Relaxed crystal structures

BaCd2As2 (P-3m1), relaxed in r2SCANh:
{"group": "P-3m1", "cell": {"a": 4.54, "c": 7.737}, "sites": [["Ba", "1a", 0, 0, 0], ["Cd", "2d", "1/3", "2/3", 0.3712], ["As", "2d", "1/3", "2/3", 0.7356]]}
